Relaxed point defects in Mo4SeS7 (P63mc)

Each is one defect in a periodic cell, named by the atoms that it adds and removes. Nearby atoms may have rearranged, and its site needn't be the most stable one. Unless it was free, the lattice is the bulk crystal's, which may come from another functional.

Mo in place of one S atom (Mo25S41Se6, charge -1, atomic moments summing to 2.6 μB), loosely relaxed in r2SCAN+rVV10:
72
Lattice="9.5646 5.5221 0 0 11.0443 0 0 0 12.5558" pbc="T T T"
Mo 4.746 11.557 0.93
S 1.574 6.419 1.544
S 7.943 6.421 1.546
S 7.89 11.922 1.545
S 3.193 3.608 1.55
S 4.754 6.431 1.554
S 9.542 9.175 1.586
S 3.207 9.271 1.609
S 6.31 9.272 1.582
S 1.62 11.928 1.551
S 6.317 14.65 1.568
S 9.538 14.702 1.551
Mo 1.592 4.573 3.1
Mo 4.744 4.581 3.093
Mo 3.158 7.335 3.111
Mo 6.353 7.344 3.107
Mo 9.546 7.317 3.106
Mo 1.545 10.111 3.118
Mo 7.943 10.109 3.124
Mo 3.179 12.83 3.116
Mo 6.324 12.814 3.108
Mo 9.528 12.855 3.093
Mo 7.944 15.616 3.095
Mo 4.769 10.084 3.212
S 1.564 6.413 4.642
S 4.757 6.415 4.648
S 7.943 6.405 4.645
S 9.517 14.69 4.647
S 3.176 3.652 4.651
S 6.395 9.153 4.705
S 1.569 11.934 4.666
S 4.754 11.939 4.673
S 7.943 11.941 4.658
Se 9.56 9.173 4.817
Se 6.339 14.695 4.81
Se 3.116 9.159 4.872
S 0.031 1.868 7.9
S 3.21 1.879 7.923
S 1.627 4.637 7.897
S 4.809 4.642 7.9
S 7.998 4.638 7.896
S 0.031 7.394 7.924
S 3.218 7.403 7.91
S 6.404 7.404 7.934
S 1.624 10.155 7.907
S 4.809 10.157 7.908
S 7.997 10.151 7.898
S 6.409 12.922 7.89
Mo 4.823 12.004 9.44
Mo 1.612 0.943 9.463
Mo 0.032 3.712 9.451
Mo 3.217 3.73 9.458
Mo 6.406 3.716 9.452
Mo 1.636 6.469 9.458
Mo 4.799 6.475 9.464
Mo 8.01 6.469 9.458
Mo 0.025 9.248 9.458
Mo 3.216 9.243 9.471
Mo 6.405 9.257 9.469
Mo 7.988 11.989 9.453
S 0.026 1.874 11.009
S 1.62 4.636 11.007
S 4.813 4.636 11.008
S 7.995 4.635 11.007
S 3.213 7.397 11.017
S 1.615 10.154 11.016
S 4.813 10.202 11.039
S 8.009 10.156 11.007
S 6.405 12.918 11.006
Se 3.224 1.872 11.187
Se 0.025 7.391 11.171
Se 6.408 7.398 11.179

Mo in place of one S atom (Mo25S41Se6, charge -3, atomic moments summing to 0.9 μB), relaxed in r2SCAN+rVV10:
72
Lattice="9.5646 5.5221 0 0 11.0443 0 0 0 12.5558" pbc="T T T"
Mo 4.85 11.926 0.94
S 3.213 3.649 1.536
S 1.58 6.447 1.538
S 7.957 6.449 1.538
S 4.767 6.463 1.54
S 6.341 9.281 1.545
S 1.632 11.956 1.535
S 7.884 11.953 1.544
S 9.538 14.725 1.539
S 9.56 9.204 1.575
S 3.195 9.263 1.573
S 6.326 14.687 1.573
Mo 1.606 4.609 3.095
Mo 4.757 4.623 3.095
Mo 7.959 4.61 3.094
Mo 9.562 7.345 3.095
Mo 3.173 7.365 3.095
Mo 6.363 7.382 3.09
Mo 1.561 10.132 3.095
Mo 4.781 10.146 3.128
Mo 7.952 10.132 3.106
Mo 3.195 12.878 3.1
Mo 6.355 12.871 3.128
Mo 9.539 12.884 3.089
S 3.188 3.686 4.648
S 1.581 6.448 4.637
S 7.957 6.447 4.637
S 4.771 6.462 4.643
S 1.588 11.958 4.649
S 4.765 11.972 4.642
S 9.54 14.722 4.642
S 6.378 9.205 4.663
S 7.969 11.959 4.663
Se 0.007 3.675 4.808
Se 6.356 3.706 4.827
Se 3.154 9.206 4.827
S 0.016 1.833 7.887
S 3.186 1.845 7.932
S 1.611 4.595 7.888
S 4.8 4.601 7.887
S 0.003 7.357 7.932
S 3.202 7.366 7.893
S 6.386 7.366 7.931
S 1.606 10.113 7.886
S 4.785 10.115 7.879
S 7.989 10.115 7.885
S 6.387 12.892 7.879
S 7.977 15.636 7.894
Mo 0.016 3.674 9.444
Mo 1.635 6.42 9.444
Mo 8.012 6.422 9.444
Mo 6.392 9.252 9.446
Mo 4.823 11.942 9.418
Mo 7.938 11.93 9.447
Mo 3.216 3.73 9.452
Mo 6.373 3.679 9.454
Mo 4.768 6.417 9.452
Mo 0.017 9.232 9.452
Mo 3.191 9.21 9.453
Mo 1.568 11.92 9.452
S 0.01 1.838 10.998
S 1.603 4.598 10.998
S 4.801 4.605 11.015
S 3.199 7.364 10.999
S 1.603 10.11 11.015
S 7.994 10.112 11.002
S 4.79 10.151 11.017
S 6.359 12.868 11.017
S 7.977 15.64 11
Se 0.002 7.352 11.15
Se 6.389 7.369 11.15
Se 3.22 12.868 11.188

Mo in place of one Se atom (Mo25S42Se5, charge +2), loosely relaxed in r2SCAN+rVV10:
72
Lattice="9.5646 5.5221 0 0 11.0443 0 0 0 12.5558" pbc="T T T"
S 0.011 3.671 1.603
S 6.342 9.162 1.633
S 7.983 12.012 1.629
S 1.587 0.948 1.714
S 3.16 3.665 1.711
S 1.617 6.42 1.679
S 4.765 6.407 1.689
S 7.997 6.429 1.677
S 0.024 9.23 1.689
S 4.794 11.95 1.714
S 6.379 14.708 1.743
S 3.204 9.202 1.75
Mo 8 10.107 3.078
Mo 1.512 4.588 3.231
Mo 6.399 7.332 3.21
Mo 0.029 7.351 3.207
Mo 9.529 7.437 3.232
Mo 4.751 4.593 3.258
Mo 3.193 7.32 3.263
Mo 4.836 10.126 3.27
Mo 1.584 10.152 3.26
Mo 6.394 12.833 3.264
Mo 3.189 12.88 3.273
Mo 8.006 15.656 3.257
S 1.553 0.986 4.792
S 3.112 3.678 4.79
S 1.537 6.374 4.805
S 4.8 6.425 4.787
S 7.998 6.505 4.802
S 6.573 9.123 4.789
S 0.019 9.19 4.784
S 8.123 11.844 4.79
S 4.805 11.949 4.814
Se 3.203 9.197 4.955
Se 6.386 14.712 4.952
Mo 8.876 9.62 5.424
S 0.006 1.863 7.757
S 1.588 4.599 7.76
S 4.789 4.601 7.784
S 7.979 4.608 7.783
S 0.012 7.386 7.802
S 3.194 7.365 7.784
S 6.37 7.355 7.8
S 1.606 10.132 7.784
S 4.787 10.13 7.782
S 8.014 10.112 7.756
S 3.206 12.884 7.805
S 6.382 12.892 7.782
Mo 1.594 0.924 9.326
Mo 0.019 3.681 9.342
Mo 3.193 3.693 9.328
Mo 6.385 3.685 9.333
Mo 1.606 6.441 9.325
Mo 4.775 6.435 9.335
Mo 7.986 6.446 9.324
Mo 0.011 9.228 9.335
Mo 3.197 9.208 9.333
Mo 6.381 9.21 9.318
Mo 4.807 11.96 9.336
Mo 7.976 11.972 9.32
S 0.006 1.843 10.881
S 1.604 4.609 10.883
S 4.786 4.601 10.886
S 7.976 4.614 10.885
S 3.189 7.366 10.885
S 1.605 10.135 10.886
S 4.796 10.123 10.883
S 7.975 10.13 10.865
S 6.391 12.888 10.884
Se 0.006 7.369 11.049
Se 6.383 7.37 11.047
Se 3.196 1.845 11.054

Mo in place of one Se atom (Mo25S42Se5, charge -2), loosely relaxed in r2SCAN+rVV10:
72
Lattice="9.5646 5.5221 0 0 11.0443 0 0 0 12.5558" pbc="T T T"
S 6.301 9.166 1.579
S 9.542 9.225 1.632
S 7.969 12.062 1.579
S 1.564 0.982 1.701
S 3.125 3.688 1.702
S 6.339 3.69 1.709
S 4.724 6.428 1.653
S 1.589 6.454 1.656
S 7.963 6.455 1.656
S 3.17 9.242 1.711
S 4.759 11.984 1.67
S 9.555 14.792 1.651
Mo 7.911 10.169 3.037
Mo 1.496 4.64 3.232
Mo 4.719 4.62 3.235
Mo 7.963 4.63 3.218
Mo 6.35 7.336 3.186
Mo 0.016 7.41 3.184
Mo 3.167 7.367 3.22
Mo 9.492 7.439 3.23
Mo 1.554 10.181 3.234
Mo 4.825 10.157 3.211
Mo 6.374 12.843 3.211
Mo 3.17 1.857 3.257
S 1.531 1.006 4.784
S 3.091 3.704 4.784
S 1.538 6.437 4.778
S 4.756 6.457 4.768
S 7.956 6.505 4.777
S 6.54 9.141 4.764
S 8.11 11.873 4.763
S 4.801 11.961 4.795
S 9.545 14.753 4.766
Se 3.199 9.239 4.92
Se 6.36 14.711 4.919
Mo 8.788 9.671 5.372
S 8.063 10.064 7.72
S 0.031 1.812 7.761
S 1.62 4.57 7.753
S 4.826 4.57 7.786
S 0.035 7.328 7.792
S 3.231 7.33 7.782
S 6.416 7.335 7.797
S 1.633 10.086 7.787
S 4.821 10.086 7.776
S 3.23 12.85 7.823
S 6.42 12.854 7.778
S 8.011 15.61 7.784
Mo 0.056 3.638 9.341
Mo 3.227 3.675 9.34
Mo 1.635 6.402 9.33
Mo 4.82 6.403 9.342
Mo 8.016 6.407 9.335
Mo 0.042 9.173 9.343
Mo 3.229 9.169 9.339
Mo 6.408 9.179 9.332
Mo 1.611 11.919 9.342
Mo 4.848 11.913 9.343
Mo 8.004 11.934 9.33
Mo 6.418 14.691 9.34
S 0.034 1.803 10.893
S 1.634 4.575 10.891
S 4.825 4.568 10.894
S 3.231 7.328 10.895
S 1.635 10.086 10.894
S 4.824 10.082 10.898
S 8.015 10.089 10.869
S 6.424 12.852 10.897
S 8.011 15.608 10.899
Se 0.035 7.325 11.067
Se 6.413 7.337 11.068
Se 3.229 12.852 11.052

Mo in place of one Se atom (Mo25S42Se5, charge +1, atomic moments summing to 0.9 μB), loosely relaxed in r2SCAN+rVV10:
72
Lattice="9.5646 5.5221 0 0 11.0443 0 0 0 12.5558" pbc="T T T"
S 6.341 9.165 1.6
S 9.563 9.202 1.606
S 7.983 12.01 1.6
S 1.572 0.954 1.688
S 3.146 3.679 1.687
S 1.605 6.427 1.659
S 4.767 6.415 1.661
S 7.987 6.437 1.658
S 0.016 9.226 1.66
S 3.194 9.213 1.711
S 4.779 11.961 1.669
S 6.367 14.711 1.708
Mo 7.971 10.122 3.063
Mo 3.181 1.842 3.24
Mo 1.507 4.593 3.224
Mo 4.745 4.598 3.229
Mo 3.192 7.337 3.227
Mo 6.392 7.327 3.192
Mo 0.034 7.363 3.191
Mo 9.525 7.439 3.224
Mo 4.832 10.141 3.221
Mo 1.576 10.154 3.23
Mo 6.383 12.829 3.219
Mo 7.992 15.651 3.224
S 1.554 0.987 4.773
S 3.11 3.678 4.772
S 1.561 6.404 4.778
S 4.79 6.431 4.764
S 7.986 6.48 4.776
S 6.536 9.147 4.762
S 0.01 9.198 4.762
S 8.093 11.854 4.763
S 4.793 11.956 4.777
Se 3.206 9.212 4.92
Se 6.376 14.701 4.919
Mo 8.934 9.575 5.394
S 0.008 1.861 7.782
S 1.589 4.597 7.784
S 4.795 4.601 7.811
S 0.017 7.377 7.829
S 3.2 7.363 7.81
S 6.381 7.354 7.829
S 1.608 10.126 7.811
S 4.796 10.125 7.808
S 8.031 10.099 7.775
S 3.21 12.881 7.833
S 6.39 12.885 7.808
S 7.983 15.648 7.81
Mo 6.393 9.208 9.345
Mo 7.983 11.962 9.346
Mo 0.026 3.675 9.372
Mo 3.199 3.692 9.354
Mo 1.613 6.436 9.354
Mo 4.782 6.434 9.363
Mo 7.993 6.442 9.354
Mo 0.014 9.221 9.364
Mo 3.203 9.205 9.36
Mo 1.598 11.963 9.353
Mo 4.812 11.956 9.363
Mo 6.39 14.725 9.361
S 0.014 1.836 10.911
S 1.612 4.605 10.912
S 4.793 4.597 10.913
S 7.981 4.608 10.913
S 3.196 7.364 10.913
S 1.611 10.13 10.912
S 4.803 10.119 10.91
S 7.985 10.124 10.896
S 6.398 12.882 10.91
Se 0.012 7.363 11.075
Se 6.39 7.365 11.075
Se 3.202 12.886 11.077

Mo in place of one Se atom (Mo25S42Se5, charge -1, atomic moments summing to 0.8 μB), loosely relaxed in r2SCAN+rVV10:
72
Lattice="9.5646 5.5221 0 0 11.0443 0 0 0 12.5558" pbc="T T T"
S 1.589 6.448 1.632
S 4.733 6.424 1.631
S 7.966 6.452 1.632
S 6.312 9.172 1.567
S 9.54 9.223 1.599
S 4.766 11.979 1.648
S 7.969 12.043 1.567
S 9.56 14.783 1.631
S 1.564 0.974 1.672
S 3.131 3.687 1.672
S 6.35 3.687 1.687
S 3.175 9.23 1.688
Mo 7.933 10.151 3.036
Mo 3.173 1.854 3.225
Mo 1.494 4.626 3.2
Mo 4.727 4.613 3.208
Mo 7.972 4.63 3.197
Mo 6.359 7.332 3.162
Mo 0.021 7.4 3.161
Mo 3.168 7.354 3.198
Mo 9.497 7.444 3.2
Mo 1.559 10.174 3.207
Mo 4.818 10.155 3.191
Mo 6.371 12.845 3.191
S 4.763 6.448 4.74
S 6.535 9.144 4.734
S 8.106 11.866 4.734
S 9.554 14.747 4.739
S 1.535 1.006 4.752
S 3.09 3.697 4.752
S 1.536 6.42 4.752
S 7.964 6.509 4.751
S 4.796 11.961 4.767
Se 3.196 9.229 4.896
Se 6.363 14.712 4.896
Mo 8.818 9.643 5.369
S 0.032 1.821 7.79
S 1.619 4.572 7.787
S 4.817 4.575 7.812
S 0.037 7.341 7.827
S 3.223 7.335 7.81
S 6.41 7.331 7.827
S 1.627 10.096 7.812
S 4.818 10.096 7.805
S 8.054 10.069 7.753
S 3.224 12.857 7.839
S 6.412 12.857 7.805
S 8.007 15.619 7.811
Mo 6.413 9.183 9.347
Mo 8.001 11.932 9.347
Mo 0.051 3.645 9.368
Mo 3.222 3.67 9.363
Mo 1.636 6.407 9.358
Mo 4.809 6.408 9.366
Mo 8.016 6.412 9.359
Mo 0.037 9.186 9.368
Mo 3.226 9.177 9.362
Mo 1.615 11.929 9.365
Mo 4.833 11.928 9.363
Mo 6.412 14.696 9.363
S 0.034 1.809 10.918
S 1.633 4.577 10.916
S 4.819 4.572 10.917
S 3.222 7.336 10.917
S 1.633 10.095 10.918
S 4.824 10.092 10.912
S 8.008 10.094 10.892
S 6.418 12.853 10.911
S 8.004 15.619 10.918
Se 0.032 7.331 11.081
Se 6.412 7.34 11.082
Se 3.224 12.857 11.081

One Se vacancy (Mo56S98Se13, charge -2, atomic moments summing to 1.7 μB), relaxed in r2SCAN+rVV10:
167
Lattice="-6.3764 0 12.5558 -9.5646 -5.5221 -12.5558 -3.1882 -16.5664 0" pbc="T T T"
S -12.759 -18.404 -11.034
S -11.165 -15.633 -10.989
S -11.164 -10.108 -10.941
S -9.57 -7.345 -10.943
Mo -12.759 -20.219 -9.499
Mo -11.187 -17.495 -9.499
Mo -12.758 -14.731 -9.422
Mo -9.59 -14.749 -9.401
Mo -11.178 -11.946 -9.392
Mo -9.57 -9.186 -9.391
Mo -11.149 -6.405 -9.401
Mo -7.99 -6.408 -9.401
S -14.308 -21.073 -7.876
S -9.673 -18.408 -7.878
S -11.219 -15.726 -7.876
S -12.758 -12.898 -7.858
S -8.024 -4.511 -7.877
S -11.165 -10.11 -7.842
S -7.98 -10.114 -7.84
S -9.571 -7.331 -7.849
Se -9.586 -12.896 -7.684
S -15.94 -20.246 -4.664
S -12.753 -20.241 -4.692
S -14.342 -17.489 -4.693
S -11.164 -17.488 -4.691
S -7.974 -17.486 -4.687
S -12.754 -14.726 -4.662
S -9.567 -14.727 -4.687
S -6.376 -14.725 -4.66
S -14.346 -11.963 -4.683
S -11.161 -11.964 -4.684
S -7.971 -11.964 -4.685
S -12.753 -9.204 -4.683
S -9.566 -9.203 -4.658
S -6.378 -9.203 -4.685
S -11.158 -6.44 -4.686
S -7.973 -6.44 -4.686
S -4.783 -6.44 -4.685
S -6.379 -3.68 -4.662
Mo -15.939 -18.393 -3.135
Mo -12.754 -18.406 -3.131
Mo -9.568 -18.393 -3.133
Mo -14.358 -15.655 -3.133
Mo -11.149 -15.654 -3.132
Mo -7.983 -15.653 -3.132
Mo -12.753 -12.873 -3.129
Mo -9.566 -12.886 -3.133
Mo -6.377 -12.871 -3.13
Mo -14.336 -10.131 -3.127
Mo -11.171 -10.131 -3.127
Mo -7.96 -10.131 -3.129
Mo -4.795 -10.13 -3.13
Mo -12.753 -7.362 -3.132
Mo -6.378 -7.362 -3.133
Mo -9.566 -7.349 -3.13
Mo -11.146 -4.606 -3.134
Mo -7.985 -4.606 -3.133
Mo -4.773 -4.607 -3.13
Mo -3.19 -1.84 -3.133
S -14.347 -17.486 -1.581
S -11.16 -17.486 -1.581
S -7.972 -17.486 -1.582
S -15.941 -14.726 -1.582
S -9.566 -14.726 -1.582
S -14.349 -11.966 -1.579
S -11.158 -11.966 -1.579
S -7.972 -11.965 -1.58
S -4.781 -11.964 -1.58
S -12.753 -9.201 -1.578
S -6.377 -9.201 -1.58
S -14.346 -6.44 -1.579
S -11.16 -6.439 -1.581
S -7.971 -6.44 -1.581
S -4.784 -6.442 -1.581
S -9.566 -3.679 -1.581
S -3.19 -3.679 -1.58
S -1.596 -0.919 -1.58
Se -15.939 -20.246 -1.42
Se -12.754 -14.727 -1.417
Se -6.378 -14.726 -1.417
Se -9.565 -9.202 -1.414
Se -3.188 -9.202 -1.417
Se -6.379 -3.679 -1.417
S -17.535 -21.17 1.566
S -15.942 -18.408 1.565
S -12.769 -18.408 1.637
S -9.579 -18.403 1.612
S -14.366 -15.649 1.613
S -11.177 -15.647 1.612
S -7.988 -15.644 1.603
S -4.797 -15.645 1.567
S -15.951 -12.882 1.64
S -12.764 -12.882 1.617
S -9.569 -12.883 1.639
S -6.391 -12.886 1.565
S -14.354 -10.116 1.618
S -11.163 -10.122 1.617
S -7.966 -10.127 1.611
S -4.786 -10.111 1.565
S -12.759 -7.356 1.639
S -9.561 -7.365 1.612
S -6.373 -7.364 1.637
S -3.191 -7.349 1.604
S -11.159 -4.605 1.601
S -7.973 -4.604 1.611
S -4.785 -4.589 1.612
S -3.193 -1.825 1.638
Mo -15.957 -20.239 3.133
Mo -6.376 -14.715 3.134
Mo -4.767 -11.973 3.058
Mo -14.39 -17.487 3.155
Mo -11.166 -17.481 3.166
Mo -7.995 -17.472 3.162
Mo -12.77 -14.726 3.164
Mo -9.578 -14.739 3.162
Mo -14.347 -11.954 3.17
Mo -11.175 -11.958 3.168
Mo -7.944 -11.963 3.154
Mo -12.758 -9.208 3.169
Mo -9.562 -9.205 3.163
Mo -6.362 -9.229 3.153
Mo -11.146 -6.433 3.161
Mo -7.978 -6.438 3.165
Mo -4.772 -6.426 3.161
Mo -9.571 -3.698 3.161
Mo -6.383 -3.676 3.164
Mo -3.194 -3.676 3.167
S -14.377 -15.655 4.706
S -11.174 -15.646 4.714
S -7.964 -15.63 4.698
S -12.763 -12.886 4.715
S -6.285 -12.883 4.677
S -4.736 -10.204 4.678
S -11.159 -10.12 4.714
S -7.955 -10.133 4.705
S -9.563 -7.363 4.712
S -11.182 -4.591 4.697
S -7.976 -4.602 4.712
S -4.786 -4.593 4.713
S -6.389 -1.835 4.713
Se -12.785 -18.41 4.871
Se -9.551 -12.885 4.871
Se -6.365 -7.377 4.87
Se -12.764 -7.339 4.872
Se -3.189 -1.81 4.872
S -11.158 -17.486 7.871
S -9.564 -14.725 7.87
S -11.159 -11.963 7.87
S -7.969 -11.963 7.867
S -9.566 -9.202 7.895
S -6.376 -9.205 7.868
S -7.971 -6.441 7.87
S -9.565 -3.682 7.872
S -6.377 -3.681 7.9
S -4.783 -0.919 7.871
Mo -11.147 -15.652 9.426
Mo -7.981 -15.652 9.424
Mo -9.564 -12.884 9.422
Mo -7.959 -10.13 9.424
Mo -6.377 -7.364 9.423
Mo -9.565 -7.348 9.425
Mo -7.983 -4.609 9.428
Mo -6.376 -1.826 9.427
S -9.564 -14.723 10.975
S -7.969 -11.964 10.973
S -7.97 -6.444 10.977
Se -6.377 -3.68 11.142

One Mo vacancy (Mo55S98Se14, charge -4), relaxed in r2SCAN+rVV10:
167
Lattice="-6.3764 0 12.5558 -9.5646 -5.5221 -12.5558 -3.1882 -16.5664 0" pbc="T T T"
S -11.204 -15.674 -10.973
S -11.149 -10.086 -10.986
S -9.55 -7.338 -10.985
S -12.715 -18.427 -10.87
Mo -12.779 -14.649 -9.451
Mo -12.675 -20.264 -9.431
Mo -11.105 -17.535 -9.43
Mo -9.594 -14.75 -9.436
Mo -11.168 -11.915 -9.435
Mo -9.553 -9.18 -9.434
Mo -7.943 -6.451 -9.43
Mo -11.136 -6.398 -9.436
S -14.347 -21.101 -7.913
S -9.529 -18.438 -7.876
S -11.213 -15.667 -7.911
S -12.749 -12.827 -7.886
S -11.148 -10.088 -7.884
S -7.966 -10.123 -7.886
S -9.555 -7.338 -7.885
S -7.922 -4.624 -7.875
Se -12.68 -18.446 -7.708
Se -9.584 -12.891 -7.727
S -15.937 -20.248 -4.683
S -12.749 -20.248 -4.717
S -14.343 -17.489 -4.715
S -11.154 -17.489 -4.718
S -7.964 -17.484 -4.704
S -12.748 -14.727 -4.687
S -9.558 -14.728 -4.704
S -6.37 -14.724 -4.671
S -14.34 -11.966 -4.709
S -11.151 -11.966 -4.704
S -7.961 -11.967 -4.7
S -12.745 -9.205 -4.705
S -9.556 -9.207 -4.676
S -6.369 -9.208 -4.699
S -11.151 -6.442 -4.706
S -7.965 -6.447 -4.705
S -4.776 -6.447 -4.702
S -6.371 -3.682 -4.684
Mo -15.937 -18.396 -3.153
Mo -12.746 -18.41 -3.162
Mo -9.562 -18.393 -3.154
Mo -14.354 -15.654 -3.157
Mo -11.143 -15.657 -3.151
Mo -12.747 -12.874 -3.152
Mo -12.747 -7.364 -3.152
Mo -7.98 -4.609 -3.155
Mo -3.182 -1.842 -3.15
Mo -7.975 -15.653 -3.145
Mo -9.558 -12.887 -3.149
Mo -6.372 -12.874 -3.138
Mo -14.329 -10.133 -3.15
Mo -11.164 -10.133 -3.148
Mo -7.951 -10.134 -3.144
Mo -4.788 -10.131 -3.139
Mo -9.559 -7.352 -3.148
Mo -6.37 -7.367 -3.148
Mo -11.141 -4.608 -3.149
Mo -4.765 -4.611 -3.149
S -14.34 -17.488 -1.607
S -11.157 -17.49 -1.603
S -7.966 -17.489 -1.599
S -15.935 -14.728 -1.602
S -9.561 -14.727 -1.597
S -14.342 -11.969 -1.601
S -11.153 -11.967 -1.598
S -7.966 -11.968 -1.588
S -4.774 -11.967 -1.588
S -12.746 -9.204 -1.599
S -6.369 -9.204 -1.588
S -14.34 -6.443 -1.598
S -11.154 -6.443 -1.599
S -7.966 -6.442 -1.6
S -4.777 -6.445 -1.595
S -9.559 -3.679 -1.603
S -3.183 -3.683 -1.598
S -1.59 -0.92 -1.595
Se -15.935 -20.246 -1.432
Se -12.75 -14.729 -1.439
Se -6.373 -14.723 -1.417
Se -9.558 -9.206 -1.43
Se -3.184 -9.207 -1.419
Se -6.374 -3.681 -1.439
S -17.481 -21.196 1.571
S -15.898 -18.44 1.572
S -12.748 -18.422 1.592
S -9.577 -18.404 1.564
S -14.376 -15.662 1.57
S -11.201 -15.664 1.563
S -8.027 -15.675 1.554
S -4.772 -15.585 1.582
S -15.958 -12.887 1.597
S -12.782 -12.898 1.569
S -9.617 -12.914 1.589
S -6.468 -12.944 1.556
S -7.911 -10.157 1.576
S -14.34 -10.122 1.574
S -11.139 -10.142 1.571
S -4.768 -10.021 1.563
S -12.721 -7.383 1.598
S -9.533 -7.384 1.57
S -6.365 -7.31 1.591
S -3.179 -7.291 1.557
S -11.12 -4.631 1.568
S -7.959 -4.594 1.566
S -4.771 -4.555 1.563
S -3.178 -1.805 1.594
Mo -15.889 -20.28 3.128
Mo -14.339 -17.501 3.125
Mo -11.16 -17.489 3.124
Mo -8.004 -17.485 3.12
Mo -9.614 -14.766 3.117
Mo -12.784 -14.738 3.121
Mo -6.454 -14.732 3.103
Mo -14.35 -11.962 3.124
Mo -11.198 -11.98 3.122
Mo -7.985 -12.024 3.102
Mo -12.731 -9.231 3.125
Mo -9.528 -9.228 3.116
Mo -6.327 -9.164 3.106
Mo -11.113 -6.459 3.126
Mo -7.969 -6.415 3.123
Mo -4.76 -6.376 3.119
Mo -9.546 -3.703 3.126
Mo -6.374 -3.664 3.122
Mo -3.178 -3.656 3.123
S -6.421 -12.931 4.608
S -7.905 -10.162 4.64
S -4.758 -10.059 4.616
S -14.377 -15.657 4.671
S -11.196 -15.658 4.676
S -8.016 -15.662 4.67
S -12.778 -12.899 4.673
S -11.132 -10.143 4.668
S -9.529 -7.392 4.671
S -11.121 -4.631 4.682
S -7.955 -4.596 4.679
S -4.771 -4.559 4.676
S -6.384 -1.837 4.677
Se -12.748 -18.42 4.841
Se -9.594 -12.909 4.826
Se -12.722 -7.383 4.836
Se -6.358 -7.331 4.827
Se -3.176 -1.802 4.83
S -7.966 -11.967 7.846
S -6.372 -9.208 7.843
S -11.152 -17.484 7.855
S -9.56 -14.726 7.854
S -11.154 -11.965 7.86
S -9.561 -9.207 7.881
S -7.968 -6.446 7.852
S -9.559 -3.684 7.852
S -6.371 -3.682 7.879
S -4.778 -0.92 7.853
Mo -11.142 -15.652 9.413
Mo -7.977 -15.653 9.409
Mo -9.557 -12.886 9.409
Mo -7.954 -10.134 9.407
Mo -9.559 -7.354 9.411
Mo -6.37 -7.367 9.401
Mo -7.977 -4.611 9.408
Mo -6.371 -1.828 9.409
S -9.557 -14.723 10.966
S -7.964 -11.967 10.961
S -7.961 -6.447 10.958
Se -6.37 -3.683 11.122
